Relaxed surfaces of MnPd3 (Pm-3m)

Miller indices refer to the conventional cell with roughly a = 3.9 Å. A slab's termination, or an adsorbate's site, needn't be the most stable one. Unless it was free, the lattice is the bulk crystal's, which may come from another functional.

A (111) slab (20 Mn and 60 Pd atoms), relaxed in r2SCAN:
80
Lattice="5.5174 0 0 0 19.113 0 0 0 23.2899" pbc="T T F"
Pd 1.37 2.394 7.146
Pd 4.148 2.394 7.146
Pd 0 4.763 7.139
Pd 1.386 7.17 7.138
Pd 4.131 7.17 7.138
Pd 2.759 9.55 7.148
Pd 1.37 11.95 7.146
Pd 4.148 11.95 7.146
Pd 0 14.32 7.139
Pd 1.386 16.727 7.138
Pd 4.131 16.727 7.138
Pd 2.759 19.106 7.148
Mn 0 0.006 7.217
Mn 2.759 4.776 7.214
Mn 0 9.562 7.217
Mn 2.759 14.332 7.214
Pd 1.381 0.798 9.405
Pd 4.137 0.798 9.405
Mn 0 3.188 9.369
Pd 2.759 3.179 9.398
Pd 1.374 5.576 9.396
Pd 4.143 5.576 9.396
Pd 0 7.961 9.402
Mn 2.759 7.956 9.36
Pd 1.381 10.354 9.405
Pd 4.137 10.354 9.405
Mn 0 12.745 9.369
Pd 2.759 12.736 9.398
Pd 1.374 15.133 9.396
Pd 4.143 15.133 9.396
Pd 0 17.518 9.402
Mn 2.759 17.513 9.36
Pd 0 1.593 11.647
Mn 2.759 1.597 11.645
Pd 1.379 3.982 11.645
Pd 4.138 3.982 11.645
Mn 0 6.367 11.645
Pd 2.759 6.371 11.643
Pd 1.379 8.76 11.645
Pd 4.138 8.76 11.645
Pd 0 11.149 11.647
Mn 2.759 11.154 11.645
Pd 1.379 13.538 11.645
Pd 4.138 13.538 11.645
Mn 0 15.923 11.645
Pd 2.759 15.927 11.643
Pd 1.379 18.317 11.645
Pd 4.138 18.317 11.645
Mn 0 0.007 13.93
Pd 2.759 0.003 13.888
Pd 1.385 2.388 13.894
Pd 4.133 2.388 13.894
Pd 0 4.784 13.892
Mn 2.759 4.775 13.921
Pd 1.378 7.166 13.885
Pd 4.139 7.166 13.885
Mn 0 9.564 13.93
Pd 2.759 9.559 13.888
Pd 1.385 11.944 13.894
Pd 4.133 11.944 13.894
Pd 0 14.341 13.892
Mn 2.759 14.332 13.921
Pd 1.378 16.722 13.885
Pd 4.139 16.722 13.885
Mn 0 3.188 16.076
Pd 1.389 5.57 16.144
Pd 4.128 5.57 16.144
Pd 0 7.97 16.142
Mn 2.759 7.958 16.073
Mn 0 12.745 16.076
Pd 1.389 15.126 16.144
Pd 4.128 15.126 16.144
Pd 0 17.527 16.142
Mn 2.759 17.514 16.073
Pd 1.372 0.794 16.152
Pd 4.145 0.794 16.152
Pd 2.759 3.2 16.151
Pd 1.372 10.35 16.152
Pd 4.145 10.35 16.152
Pd 2.759 12.757 16.151

A (100) slab (4 Mn and 12 Pd atoms, net moment 0.5 μB), relaxed in r2SCAN with the first 8 atoms held:
16
Lattice="3.9014 0 0 0 3.9014 0 0 0 27.935" pbc="T T F"
Pd 1.951 0 11.041
Pd 0 1.951 11.041
Mn 0 0 12.992
Pd 1.951 1.951 12.992
Pd 1.951 0 14.943
Pd 0 1.951 14.943
Mn 0 0 16.894
Pd 1.951 1.951 16.894
Pd 1.951 0 7.194
Pd 0 1.951 7.194
Mn 0 0 9.068
Pd 1.951 1.951 9.104
Pd 1.951 0 18.858
Pd 0 1.951 18.858
Mn 0 0 20.719
Pd 1.951 1.951 20.832
